Relaxed surfaces of Sc7Ge4Cu3S42W12 (P1)

Miller indices refer to the conventional cell with roughly a = 11.0 Å, b = 11.0 Å, c = 13.1 Å, alpha = 88.4°, beta = 94.0°, gamma = 120.1°. A slab's termination, or an adsorbate's site, needn't be the most stable one. Unless it was free, the lattice is the bulk crystal's, which may come from another functional.

A (001) slab (3 Cu, 4 Ge, 42 S, 7 Sc and 12 W atoms), relaxed in r2SCAN with the first 12 atoms held:
68
Lattice="11.0081 0 0 5.4976 9.5451 0 0 0 25.8445" pbc="T T F"
Cu 10.483 0.773 12.936
S 6.871 2.855 13.947
S 4.972 6.132 13.944
S 3.086 2.86 13.967
S 8.61 6.045 13.956
S 12.383 6.065 14.016
S 10.479 9.324 13.99
S 6.778 9.294 14.149
S 10.511 2.84 14.154
S 14.196 9.261 14.158
Ge 4.986 3.952 14.427
Ge 10.474 7.147 14.438
S 4.962 0.778 7.468
S 10.468 0.778 7.509
S 2.2 2.366 7.475
S 7.723 2.36 7.474
S 4.961 3.959 7.466
S 10.47 3.955 7.477
S 7.713 5.548 7.467
S 13.218 5.551 7.468
S 10.464 7.141 7.472
S 4.963 7.152 7.474
S 7.706 8.73 7.476
S 13.216 8.737 7.477
W 3.128 0.777 9.031
W 5.883 2.37 9.026
W 3.126 3.957 9.027
W 8.632 3.958 9.031
W 5.875 5.552 9.026
W 11.384 5.551 9.032
W 8.628 7.139 9.031
W 14.133 7.143 9.031
W 11.378 8.734 9.032
W 8.626 0.774 9.052
W 11.385 2.377 9.053
W 5.883 8.727 9.052
S 4.965 0.786 10.586
S 10.469 0.777 10.643
S 2.216 2.369 10.593
S 7.713 2.372 10.591
S 4.962 3.959 10.586
S 10.462 3.974 10.599
S 7.705 5.546 10.584
S 13.223 5.546 10.586
S 4.958 7.137 10.591
S 10.464 7.141 10.591
S 7.725 8.727 10.599
S 13.204 8.722 10.6
Sc 3.137 0.784 15.527
Sc 8.645 3.927 15.525
Sc 12.326 3.948 15.529
Sc 6.789 7.137 15.524
Sc 6.861 0.787 15.571
Sc 14.194 7.156 15.587
Sc 10.45 0.744 15.699
Ge 4.989 3.952 16.746
Ge 10.591 7.201 16.776
S 8.577 1.87 17.081
S 4.981 8.107 17.09
S 4.979 1.756 17.165
S 1.404 1.885 17.206
S 3.084 5.038 17.174
S 10.494 4.966 17.152
S 6.891 5.053 17.159
S 8.607 8.229 17.153
S 12.443 8.27 17.277
Cu 10.464 2.793 17.704
Cu 6.717 9.291 17.71

A (001) slab (3 Cu, 4 Ge, 42 S, 7 Sc and 12 W atoms), relaxed in r2SCAN with the first 13 atoms held:
68
Lattice="11.0081 0 0 5.4976 9.5451 0 0 0 25.6862" pbc="T T F"
Ge 4.991 3.957 11.256
Ge 10.552 7.114 11.278
S 8.59 1.87 11.566
S 5.04 8.149 11.609
S 4.979 1.758 11.658
S 1.319 1.858 11.687
S 10.504 4.929 11.706
S 3.087 5.039 11.693
S 6.894 5.049 11.67
S 8.59 8.224 11.668
S 12.408 8.232 11.75
Cu 6.757 9.301 12.698
Cu 10.376 1.719 12.908
Cu 10.478 0.777 7.763
S 6.875 2.853 8.444
S 4.971 6.134 8.443
S 3.085 2.859 8.466
S 8.607 6.044 8.45
S 12.382 6.065 8.515
S 10.481 9.325 8.487
S 10.51 2.872 8.671
S 14.173 9.246 8.677
S 6.802 9.281 8.67
Ge 4.987 3.951 8.934
Ge 10.47 7.146 8.946
Sc 3.136 0.773 10.047
Sc 8.662 3.937 10.032
Sc 12.316 3.964 10.039
Sc 6.8 7.138 10.024
Sc 6.847 0.767 10.062
Sc 14.193 7.154 10.1
Sc 10.478 0.746 10.287
S 7.156 9.467 15.047
S 4.428 1.535 15.089
S 9.953 1.548 15.09
S 7.174 3.131 15.086
S 12.685 3.148 15.089
S 4.428 4.717 15.096
S 9.924 4.721 15.109
S 7.174 6.299 15.089
S 12.678 6.307 15.097
S 9.94 7.891 15.09
S 15.415 7.885 15.094
S 12.677 9.491 15.089
W 2.586 1.536 16.628
W 8.089 1.54 16.641
W 8.094 7.891 16.636
W 10.842 9.491 16.648
W 16.345 9.475 16.64
W 5.342 3.124 16.652
W 10.859 3.14 16.66
W 8.09 4.715 16.659
W 13.602 4.72 16.658
W 5.341 6.308 16.655
W 10.845 6.307 16.662
W 13.591 7.901 16.656
S 4.414 1.532 18.204
S 9.933 1.531 18.194
S 7.176 3.119 18.213
S 12.693 3.119 18.212
S 4.43 4.715 18.216
S 9.927 4.718 18.225
S 7.178 6.314 18.212
S 12.681 6.309 18.221
S 9.922 7.903 18.209
S 15.429 7.899 18.215
S 7.173 9.486 18.184
S 12.675 9.498 18.211
